Relaxed structures: P-3m1 BaMg2Sb2(0001) on Fm-3m Cs2ZrCl6(111)

7 cells of BaMg2Sb2(0001) on 3 of Cs2ZrCl6(111), with [5-4-10] along [1-21]; the film is strained by +0.0% and +0.0% in the plane and +0.0% along its normal. The learned potential PET-MAD placed the film on the substrate, for up to three pairs of terminations. DFT then relaxed up to 6 Å on each side of the interface, with the rest of the substrate held and the rest of the film rigid, and the same atoms of each slab alone.

The interface (21 Ba, 72 Cl, 24 Cs, 42 Mg, 42 Sb and 12 Zr atoms), relaxed in r2SCAN+rVV10:
213
Lattice="0 12.636 0 -10.9431 -6.318 0 0 0 60.48" pbc="T T F"
Cl -9.186 -5.298 7.348
Cl -7.298 -2.028 7.345
Cl -5.538 1.02 7.348
Cl -3.65 4.29 7.345
Cl -1.891 7.338 7.348
Cl -0.003 10.608 7.345
Cs -10.939 -2.104 7.399
Cs -3.643 -2.104 7.399
Cl -9.059 1.021 7.35
Cl -1.764 1.021 7.35
Cs -7.291 4.214 7.399
Cl -5.412 7.339 7.35
Zr -7.297 0.004 8.741
Zr -0.002 0.004 8.741
Zr -3.65 6.322 8.741
Cl -9.033 -1.002 10.202
Cl -5.563 -1.001 10.202
Cl -1.738 -1.002 10.202
Cl -7.298 2.005 10.207
Cl -0.002 2.005 10.207
Cl -9.211 5.317 10.202
Cl -5.385 5.316 10.202
Cl -1.916 5.317 10.202
Cl -3.65 8.323 10.207
Cs -7.293 -4.207 10.307
Cs -10.94 2.111 10.307
Cs -3.645 2.111 10.307
Cs -7.295 0 13.29
Cs 0 0 13.29
Cs -3.648 6.318 13.29
Cl -9.045 -3.202 13.351
Cl -5.546 -3.202 13.351
Cl -3.648 0.085 13.351
Cl -9.193 3.116 13.351
Cl -5.397 3.116 13.351
Cl -1.898 3.116 13.351
Cl -7.295 6.404 13.351
Cl 0 6.404 13.351
Cl -1.75 9.434 13.351
Zr -7.295 -4.212 14.779
Zr -3.648 2.106 14.779
Zr 0 8.424 14.779
Cl -9.045 -5.222 16.208
Cl -7.295 -2.192 16.208
Cl -9.193 1.096 16.208
Cl -5.397 1.096 16.208
Cl -1.898 1.096 16.208
Cl -3.648 4.127 16.208
Cl -5.546 7.414 16.208
Cl -1.75 7.414 16.208
Cl 0 10.444 16.208
Cs -3.648 -2.106 16.269
Cs -7.295 4.212 16.269
Cs 0 4.212 16.269
Cs -7.295 -4.212 19.247
Cs -3.648 2.106 19.247
Cs 0 8.424 19.247
Cl -9.193 -1.096 19.307
Cl -5.397 -1.096 19.307
Cl -1.898 -1.096 19.307
Cl -7.295 2.191 19.307
Cl 0 2.192 19.307
Cl -9.045 5.222 19.307
Cl -5.546 5.222 19.307
Cl -1.75 5.222 19.307
Cl -3.648 8.51 19.307
Zr -3.648 -2.106 20.736
Zr -7.295 4.212 20.736
Zr 0 4.212 20.736
Cl -9.193 -3.116 22.165
Cl -5.397 -3.116 22.165
Cl -3.648 -0.086 22.165
Cs -7.295 0 22.225
Cs 0 0 22.225
Cl -9.045 3.202 22.165
Cl -5.546 3.202 22.165
Cl -1.75 3.202 22.165
Cl -7.295 6.232 22.165
Cl 0 6.232 22.165
Cs -3.648 6.318 22.225
Cl -1.898 9.52 22.165
Cs -10.9 -2.104 25.183
Cs -3.672 -2.077 25.184
Cl -5.612 0.977 25.215
Cl -1.627 1.007 25.22
Cs -7.26 4.276 25.17
Cl -3.643 4.429 25.204
Cl -1.869 7.434 25.241
Cl -9.099 1.01 25.274
Cl -10.86 4.291 25.284
Cl -5.406 7.334 25.415
Cl -9.173 -5.246 25.45
Cl -7.257 -1.995 25.482
Zr -3.517 6.395 26.743
Zr -7.361 0.13 26.782
Zr -0.001 12.565 26.775
Cs -3.619 2.159 27.77
Cl -7.309 2.247 27.991
Cl -1.721 5.308 27.99
Cl -1.848 11.567 28.018
Cl -9.091 -0.887 28.237
Cs -10.93 2.162 28.239
Cl -9.176 5.272 28.213
Cs -7.257 8.441 28.204
Cl -3.565 8.42 28.154
Cl -5.104 5.285 28.341
Cl -5.591 -0.671 28.369
Cl -0.158 1.883 28.353
Mg -4.122 5.018 30.948
Mg -5.69 0.364 30.976
Mg -0.878 1.341 30.962
Mg -10.254 -0.522 31.142
Mg -8.765 4.134 31.14
Mg -2.584 9.445 31.194
Sb -3.562 2.244 31.57
Mg -7.201 -4.066 31.676
Sb -8.255 1.384 31.716
Sb -1.954 6.742 31.692
Sb -0.46 11.254 31.733
Sb -9.805 -3.184 31.88
Sb -5.127 -2.268 31.898
Sb -6.683 5.868 31.872
Ba -3.03 -0.421 34.001
Ba -10.85 2.244 34.012
Ba -6.138 3.13 33.99
Ba -1.505 4.042 33.987
Ba -7.735 -1.293 34.084
Ba -9.344 6.719 34.082
Ba -4.534 7.628 34.081
Sb -7.205 -4.071 36.222
Sb -10.331 -0.461 36.222
Sb -5.641 0.442 36.222
Sb -0.952 1.344 36.222
Sb -8.768 4.052 36.222
Sb -4.078 4.955 36.222
Sb -2.515 9.468 36.222
Mg -9.81 -3.168 37.099
Mg -5.12 -2.266 37.099
Mg -8.247 1.344 37.099
Mg -3.557 2.247 37.099
Mg -6.684 5.857 37.099
Mg -1.994 6.76 37.099
Mg -0.43 11.273 37.099
Mg -7.205 -4.071 39.118
Mg -10.331 -0.461 39.118
Mg -5.641 0.442 39.118
Mg -0.952 1.344 39.118
Mg -8.768 4.052 39.118
Mg -4.078 4.955 39.118
Mg -2.515 9.468 39.118
Sb -9.81 -3.168 39.996
Sb -5.12 -2.266 39.996
Sb -8.247 1.344 39.996
Sb -3.557 2.247 39.996
Sb -6.684 5.857 39.996
Sb -1.994 6.76 39.996
Sb -0.43 11.273 39.996
Ba -7.726 -1.363 42.185
Ba -3.036 -0.461 42.185
Ba -10.852 2.247 42.185
Ba -6.163 3.15 42.185
Ba -1.473 4.052 42.185
Ba -9.289 6.76 42.185
Ba -4.599 7.662 42.185
Sb -7.205 -4.071 44.373
Sb -10.331 -0.461 44.373
Sb -5.641 0.442 44.373
Sb -0.952 1.344 44.373
Sb -8.768 4.052 44.373
Sb -4.078 4.955 44.373
Sb -2.515 9.468 44.373
Mg -9.81 -3.168 45.251
Mg -5.12 -2.266 45.251
Mg -8.247 1.344 45.251
Mg -3.557 2.247 45.251
Mg -6.684 5.857 45.251
Mg -1.994 6.76 45.251
Mg -0.43 11.273 45.251
Mg -7.205 -4.071 47.27
Mg -10.331 -0.461 47.27
Mg -5.641 0.442 47.27
Mg -0.952 1.344 47.27
Mg -8.768 4.052 47.27
Mg -4.078 4.955 47.27
Mg -2.515 9.468 47.27
Sb -9.81 -3.168 48.148
Sb -5.12 -2.266 48.148
Sb -8.247 1.344 48.148
Sb -3.557 2.247 48.148
Sb -6.684 5.857 48.148
Sb -1.994 6.76 48.148
Sb -0.43 11.273 48.148
Ba -7.729 -1.363 50.33
Ba -3.039 -0.461 50.33
Ba -10.855 2.247 50.33
Ba -6.165 3.15 50.33
Ba -1.476 4.052 50.33
Ba -9.292 6.76 50.33
Ba -4.602 7.663 50.33
Sb -7.204 -4.07 52.635
Sb -10.33 -0.46 52.635
Sb -5.64 0.443 52.635
Sb -0.95 1.346 52.635
Sb -8.767 4.053 52.635
Sb -4.077 4.956 52.635
Sb -2.514 9.469 52.635
Mg -9.809 -3.164 53.166
Mg -5.12 -2.261 53.166
Mg -8.246 1.349 53.166
Mg -3.556 2.251 53.166
Mg -6.683 5.862 53.166
Mg -1.993 6.764 53.166
Mg -0.43 11.277 53.166

The strained slab of P-3m1 BaMg2Sb2(0001) alone (21 Ba, 42 Mg and 42 Sb atoms), relaxed in r2SCAN+rVV10:
105
Lattice="0 12.636 0 -10.9431 -6.318 0 0 0 35.84" pbc="T T F"
Mg -7.2 -4.057 6.936
Mg -10.326 -0.447 6.936
Mg -5.637 0.453 6.935
Mg -0.947 1.358 6.935
Mg -8.764 4.065 6.934
Mg -4.071 4.968 6.935
Mg -2.51 9.481 6.935
Sb -9.803 -3.158 7.479
Sb -5.113 -2.254 7.477
Sb -8.238 1.359 7.477
Sb -3.552 2.259 7.477
Sb -6.676 5.868 7.477
Sb -1.987 6.773 7.479
Sb -0.424 11.286 7.477
Ba -7.717 -1.352 9.78
Ba -3.028 -0.45 9.779
Ba -10.845 2.259 9.777
Ba -6.154 3.162 9.779
Ba -1.464 4.064 9.778
Ba -9.281 6.77 9.778
Ba -4.591 7.673 9.779
Sb -7.196 -4.062 11.961
Sb -10.322 -0.451 11.961
Sb -5.632 0.451 11.961
Sb -0.943 1.354 11.961
Sb -8.759 4.061 11.961
Sb -4.069 4.964 11.961
Sb -2.506 9.477 11.961
Mg -9.801 -3.159 12.839
Mg -5.111 -2.257 12.839
Mg -8.238 1.354 12.839
Mg -3.548 2.256 12.839
Mg -6.675 5.867 12.839
Mg -1.985 6.769 12.839
Mg -0.421 11.282 12.839
Mg -7.196 -4.062 14.858
Mg -10.322 -0.451 14.858
Mg -5.632 0.451 14.858
Mg -0.943 1.354 14.858
Mg -8.759 4.061 14.858
Mg -4.069 4.964 14.858
Mg -2.506 9.477 14.858
Sb -9.801 -3.159 15.735
Sb -5.111 -2.257 15.735
Sb -8.238 1.354 15.735
Sb -3.548 2.256 15.735
Sb -6.675 5.867 15.735
Sb -1.985 6.769 15.735
Sb -0.421 11.282 15.735
Ba -7.717 -1.354 17.924
Ba -3.027 -0.451 17.924
Ba -10.843 2.256 17.924
Ba -6.154 3.159 17.924
Ba -1.464 4.061 17.924
Ba -9.28 6.769 17.924
Ba -4.59 7.672 17.924
Sb -7.196 -4.062 20.113
Sb -10.322 -0.451 20.113
Sb -5.632 0.451 20.113
Sb -0.943 1.354 20.113
Sb -8.759 4.061 20.113
Sb -4.069 4.964 20.113
Sb -2.506 9.477 20.113
Mg -9.801 -3.159 20.99
Mg -5.111 -2.257 20.99
Mg -8.238 1.354 20.99
Mg -3.548 2.256 20.99
Mg -6.675 5.867 20.99
Mg -1.985 6.769 20.99
Mg -0.421 11.282 20.99
Mg -7.196 -4.062 23.009
Mg -10.322 -0.451 23.009
Mg -5.632 0.451 23.009
Mg -0.943 1.354 23.009
Mg -8.759 4.061 23.009
Mg -4.069 4.964 23.009
Mg -2.506 9.477 23.009
Sb -9.801 -3.159 23.887
Sb -5.111 -2.257 23.887
Sb -8.238 1.354 23.887
Sb -3.548 2.256 23.887
Sb -6.675 5.867 23.887
Sb -1.985 6.769 23.887
Sb -0.421 11.282 23.887
Ba -7.72 -1.354 26.069
Ba -3.03 -0.451 26.069
Ba -10.846 2.256 26.069
Ba -6.157 3.159 26.069
Ba -1.467 4.062 26.069
Ba -9.283 6.769 26.069
Ba -4.593 7.672 26.069
Sb -7.194 -4.061 28.374
Sb -10.321 -0.45 28.374
Sb -5.631 0.452 28.374
Sb -0.941 1.355 28.374
Sb -8.758 4.063 28.374
Sb -4.068 4.965 28.374
Sb -2.505 9.478 28.374
Mg -9.8 -3.155 28.906
Mg -5.111 -2.252 28.906
Mg -8.237 1.358 28.906
Mg -3.547 2.261 28.906
Mg -6.674 5.871 28.906
Mg -1.984 6.774 28.906
Mg -0.421 11.287 28.906
